Relaxed surfaces of Al2PdF8 (C2/m)

Miller indices refer to the conventional cell with roughly a = 7.1 Å, b = 7.0 Å, c = 6.0 Å, beta = 107.7°. A slab's termination, or an adsorbate's site, needn't be the most stable one. Unless it was free, the lattice is the bulk crystal's, which may come from another functional.

A (20-1) slab with CO added as an adsorbate (12 Al, 1 C, 48 F, 1 O and 6 Pd atoms), relaxed in r2SCAN with the first 46 atoms held:
68
Lattice="6.9812 0 0 0 11.9964 0 0 0 24.4838" pbc="T T F"
F 2.007 5.995 5.903
F 1.483 11.993 5.903
F 5.686 2.057 6.838
F 4.786 8.055 6.838
F 3.59 0.826 7.201
F 1.488 2.276 7.181
F 6.882 6.824 7.201
F 2.003 8.274 7.181
Pd 6.973 3.513 7.391
Pd 3.499 9.511 7.391
Al 1.783 0.501 7.468
F 5.44 4.833 7.531
Al 1.707 6.499 7.468
F 5.032 10.831 7.531
Al 5.263 0.576 7.691
Al 5.209 6.574 7.691
F 0.002 0.261 7.989
F 3.489 6.259 7.989
F 1.264 4.835 8.093
F 2.227 10.834 8.093
F 2.052 0.994 9.25
F 4.963 1.005 9.348
F 1.439 6.992 9.25
F 5.509 7.003 9.348
F 2.103 3.242 10.459
F 4.92 3.257 10.511
F 1.388 9.24 10.459
F 5.552 9.256 10.511
F 0.013 1.805 10.602
F 3.478 7.803 10.602
Al 1.772 1.53 10.913
Al 1.719 7.528 10.913
Pd 3.491 4.55 10.992
Pd 0 10.549 10.992
Al 5.262 1.572 11.071
Al 5.209 7.57 11.071
F 3.504 1.297 11.382
F 6.968 7.296 11.382
F 2.061 5.843 11.473
F 4.879 5.859 11.525
F 1.429 11.842 11.473
F 5.593 11.857 11.525
F 1.472 2.098 12.635
F 2.018 8.096 12.635
F 5.543 2.109 12.734
F 4.929 8.107 12.734
F 5.888 4.268 13.753
F 0 8.914 13.859
F 4.856 10.374 13.873
F 3.473 2.911 14.014
F 1.967 10.424 14.232
Al 1.75 2.498 14.332
Al 1.74 8.686 14.263
Al 5.292 2.649 14.441
Al 5.256 8.652 14.477
Pd 3.523 11.647 14.554
F 0.062 2.143 14.702
F 3.458 8.468 14.685
F 5.439 6.834 14.844
F 4.934 0.946 14.933
F 1.466 4.077 15.03
F 2.218 1.048 15.183
Pd 6.705 5.315 15.247
F 1.342 7.685 15.548
F 5.153 3.364 15.976
F 5.592 9.128 16.049
C 0.334 6.114 16.788
O 0.611 6.437 17.832

A (20-1) slab with CO added as an adsorbate (12 Al, 1 C, 48 F, 1 O and 6 Pd atoms), relaxed in r2SCAN with the first 46 atoms held:
68
Lattice="6.9812 0 0 0 11.9964 0 0 0 24.4838" pbc="T T F"
F 2.007 5.995 5.903
F 1.483 11.993 5.903
F 5.686 2.057 6.838
F 4.786 8.055 6.838
F 3.59 0.826 7.201
F 1.488 2.276 7.181
F 6.882 6.824 7.201
F 2.003 8.274 7.181
Pd 6.973 3.513 7.391
Pd 3.499 9.511 7.391
Al 1.783 0.501 7.468
F 5.44 4.833 7.531
Al 1.707 6.499 7.468
F 5.032 10.831 7.531
Al 5.263 0.576 7.691
Al 5.209 6.574 7.691
F 0.002 0.261 7.989
F 3.489 6.259 7.989
F 1.264 4.835 8.093
F 2.227 10.834 8.093
F 2.052 0.994 9.25
F 4.963 1.005 9.348
F 1.439 6.992 9.25
F 5.509 7.003 9.348
F 2.103 3.242 10.459
F 4.92 3.257 10.511
F 1.388 9.24 10.459
F 5.552 9.256 10.511
F 0.013 1.805 10.602
F 3.478 7.803 10.602
Al 1.772 1.53 10.913
Al 1.719 7.528 10.913
Pd 3.491 4.55 10.992
Pd 0 10.549 10.992
Al 5.262 1.572 11.071
Al 5.209 7.57 11.071
F 3.504 1.297 11.382
F 6.968 7.296 11.382
F 2.061 5.843 11.473
F 4.879 5.859 11.525
F 1.429 11.842 11.473
F 5.593 11.857 11.525
F 1.472 2.098 12.635
F 2.018 8.096 12.635
F 5.543 2.109 12.734
F 4.929 8.107 12.734
F 4.849 10.314 13.834
F 5.687 4.278 13.881
F 0.009 8.877 13.938
F 3.501 2.843 14.02
F 2.033 10.361 14.019
Al 1.777 2.536 14.273
F 1.545 4.277 14.35
Al 1.729 8.611 14.308
Pd 3.526 11.625 14.446
Al 5.284 2.621 14.526
Pd 0.021 5.599 14.502
Al 5.233 8.638 14.473
F 0.113 2.311 14.802
F 5.534 6.87 14.8
F 3.429 8.395 14.794
F 4.996 0.855 14.858
F 1.372 6.984 14.976
F 2.187 1.012 15.059
F 5.591 9.152 16.043
F 4.999 3.139 16.093
C 1.306 9.265 16.419
O 1.204 9.589 17.485

A (20-1) slab (12 Al, 48 F and 6 Pd atoms), relaxed in r2SCAN with the first 46 atoms held:
66
Lattice="6.9812 0 0 0 11.9964 0 0 0 24.4838" pbc="T T F"
F 2.007 5.995 5.903
F 1.483 11.993 5.903
F 5.686 2.057 6.838
F 4.786 8.055 6.838
F 3.59 0.826 7.201
F 1.488 2.276 7.181
F 6.882 6.824 7.201
F 2.003 8.274 7.181
Pd 6.973 3.513 7.391
Pd 3.499 9.511 7.391
Al 1.783 0.501 7.468
F 5.44 4.833 7.531
Al 1.707 6.499 7.468
F 5.032 10.831 7.531
Al 5.263 0.576 7.691
Al 5.209 6.574 7.691
F 0.002 0.261 7.989
F 3.489 6.259 7.989
F 1.264 4.835 8.093
F 2.227 10.834 8.093
F 2.052 0.994 9.25
F 4.963 1.005 9.348
F 1.439 6.992 9.25
F 5.509 7.003 9.348
F 2.103 3.242 10.459
F 4.92 3.257 10.511
F 1.388 9.24 10.459
F 5.552 9.256 10.511
F 0.013 1.805 10.602
F 3.478 7.803 10.602
Al 1.772 1.53 10.913
Al 1.719 7.528 10.913
Pd 3.491 4.55 10.992
Pd 0 10.549 10.992
Al 5.262 1.572 11.071
Al 5.209 7.57 11.071
F 3.504 1.297 11.382
F 6.968 7.296 11.382
F 2.061 5.843 11.473
F 4.879 5.859 11.525
F 1.429 11.842 11.473
F 5.593 11.857 11.525
F 1.472 2.098 12.635
F 2.018 8.096 12.635
F 5.543 2.109 12.734
F 4.929 8.107 12.734
F 5.713 4.274 13.882
F 4.745 10.271 13.875
F 3.492 2.851 13.987
F 6.975 8.853 13.99
Al 1.773 2.539 14.287
Al 1.714 8.537 14.287
F 1.539 4.282 14.432
F 1.944 10.278 14.438
Al 5.274 2.61 14.512
Al 5.191 8.612 14.512
Pd 0.005 5.599 14.575
Pd 3.479 11.596 14.582
F 4.976 0.835 14.8
F 0.1 2.291 14.78
F 5.493 6.838 14.804
F 3.386 8.289 14.781
F 2.196 1.055 15.14
F 1.293 7.052 15.134
F 4.974 3.117 16.076
F 5.487 9.128 16.074
